Relaxed structures: Fm-3m Ir(110) on Pm-3m RuAl(110)

4 cells of Ir(110) on 3 of RuAl(110), with [1-10] along [1-11]; the film is strained by −4.8% and −4.8% in the plane and +4.0% along its normal. The learned potential PET-MAD placed the film on the substrate, for up to three pairs of terminations. DFT then relaxed up to 6 Å on each side of the interface, with the rest of the substrate held and the rest of the film rigid, and the same atoms of each slab alone.

The interface (Al18Ir36Ru18), relaxed in r2SCAN+rVV10:
72
Lattice="2.9786 4.2124 0 -5.9573 4.2124 0 0 0 38.4" pbc="T T F"
Ru -2.975 2.103 7.303
Ru 0.003 2.103 7.303
Al -4.465 4.21 7.337
Al -1.486 4.21 7.337
Al 1.493 4.21 7.337
Ru -2.975 6.316 7.303
Al -1.487 2.102 9.375
Ru -2.977 4.208 9.409
Ru 0.002 4.208 9.409
Al -4.466 6.315 9.375
Al -1.487 6.315 9.375
Ru -2.977 8.421 9.409
Ru -2.977 2.105 11.478
Ru 0.002 2.105 11.478
Al -4.467 4.211 11.494
Al -1.488 4.211 11.494
Al 1.491 4.211 11.494
Ru -2.977 6.317 11.478
Al -1.455 2.113 13.598
Ru -3.009 4.203 13.57
Ru 0.035 4.217 13.57
Al -4.467 6.316 13.61
Al -1.519 6.307 13.598
Ru -2.977 8.422 13.63
Al -1.486 4.21 15.51
Al -4.487 4.207 15.736
Al 1.513 4.211 15.74
Ru 0.004 6.315 15.667
Ru 0.041 2.101 15.775
Ru -3.015 6.318 15.772
Al -1.597 1.924 17.671
Ru -2.763 4.3 17.746
Al -1.377 6.492 17.665
Ru -0.213 4.117 17.752
Al -4.464 6.314 18.037
Ru -2.973 8.419 18.098
Ir -0.681 2.139 19.895
Ir -2.269 6.258 19.893
Ir -3.772 4.157 19.955
Ir 0.82 4.24 19.954
Ir -1.477 4.2 21.311
Ir -4.454 6.305 21.342
Ir 0.013 6.306 21.281
Ir -2.965 8.411 21.337
Ir -0.739 2.091 22.735
Ir -3.702 4.194 22.731
Ir 0.751 4.204 22.73
Ir -2.212 6.307 22.738
Ir -1.475 4.198 24.14
Ir -4.455 6.305 24.147
Ir -2.965 8.412 24.129
Ir 0.014 6.305 24.157
Ir -0.731 2.092 25.559
Ir -3.71 4.199 25.559
Ir 0.758 4.199 25.559
Ir -2.22 6.305 25.559
Ir -1.475 4.199 26.928
Ir -4.453 6.306 26.928
Ir 0.015 6.306 26.928
Ir -2.964 8.412 26.928
Ir -0.729 2.094 28.35
Ir -3.708 4.2 28.35
Ir 0.76 4.2 28.35
Ir -2.218 6.306 28.35
Ir -2.961 2.093 29.796
Ir -5.94 4.2 29.796
Ir -1.472 4.2 29.796
Ir -4.45 6.306 29.796
Ir -0.725 2.091 31.105
Ir -3.704 4.197 31.105
Ir 0.764 4.197 31.105
Ir -2.215 6.304 31.105

The strained slab of Fm-3m Ir(110) alone (Ir36), relaxed in r2SCAN+rVV10:
36
Lattice="2.9786 4.2124 0 -5.9573 4.2124 0 0 0 25.6" pbc="T T F"
Ir -0.727 2.089 7.266
Ir -3.705 4.195 7.266
Ir 0.763 4.195 7.266
Ir -2.216 6.301 7.266
Ir -1.472 4.195 8.57
Ir -4.45 6.301 8.57
Ir 0.018 6.301 8.57
Ir -2.961 8.407 8.57
Ir -0.727 2.089 10.023
Ir -3.706 4.195 10.023
Ir 0.762 4.195 10.023
Ir -2.217 6.302 10.023
Ir -1.472 4.196 11.419
Ir -4.451 6.302 11.419
Ir 0.017 6.302 11.419
Ir -2.962 8.408 11.419
Ir -0.728 2.09 12.81
Ir -3.707 4.196 12.81
Ir 0.761 4.196 12.81
Ir -2.217 6.302 12.81
Ir -1.472 4.197 14.179
Ir -4.45 6.303 14.179
Ir 0.018 6.303 14.179
Ir -2.961 8.409 14.179
Ir -0.726 2.091 15.601
Ir -3.704 4.197 15.601
Ir 0.764 4.197 15.601
Ir -2.215 6.303 15.601
Ir -1.468 4.197 17.047
Ir -4.447 6.303 17.047
Ir 0.021 6.303 17.047
Ir -2.958 8.409 17.047
Ir -0.722 2.088 18.356
Ir -3.701 4.194 18.356
Ir 0.767 4.194 18.356
Ir -2.212 6.301 18.356
